Crystal record: SrY4Te5 (R-3m)

SrY4Te5 was built from SrY4Se5 (R-3m; itself a constructed crystal) by replacing Se by Te.

How was it computed?
r2SCAN: meta-GGA DFT (VASP), gave the structure
PBEsol: plane-wave DFT (VASP), relaxed for itself
PET-OMat-S: machine-learned potential, relaxed for itself

Computing times, on virtual CPUs of a shared Intel Xeon server
Method | k-points | One run
r2SCAN (VASP) | 8×8×8 | 3.8 min on 12 CPUs
PBEsol (VASP) | 8×8×8 | 3.1 min on 6 CPUs
PET-OMat-S | n/a | under 1 s on 1 CPU
One run is the wall time to compute the 10-atom cell from scratch, at fixed geometry with those k-points, plus any analysis of its bands, orbitals and charges, which differs between methods.

The density of states is a broadened average over interpolated bands, and can be 20% or more from the value at the Fermi level itself.

Where are the atoms?
The crystal is trigonal, R-3m (No. 166, hexagonal axes), with a = 4.442 Å, c = 53.932 Å. Its sites are Te 3b (0, 0, 1/2), 6c (0, 0, 0.1024), 6c (0, 0, 0.2954); Sr 3a (0, 0, 0); Y 6c (0, 0, 0.2002), 6c (0, 0, 0.4050).

What does the calculation predict?
Property | r2SCAN | PBEsol | PET-OMat-S
Formation energy (eV/atom) | −1.631 | −1.442 | −1.407
Volume per atom (Å³) | 30.72 | 29.44 | 30.80
Bulk modulus (GPa) | n/a | n/a | 52
Density of states at E_F (states/eV per atom) | 0.41 | 0.43 | n/a

It has no band gap in r2SCAN, and the states at the Fermi level are mainly Y d. With 11×11×11 k-points in place of 8×8×8, r2SCAN gives a density of states at E_F of 0.45 states/eV per atom.

What is known of its stability?
At 0 K, PET-OMat-S finds a vibration that is very soft or unstable.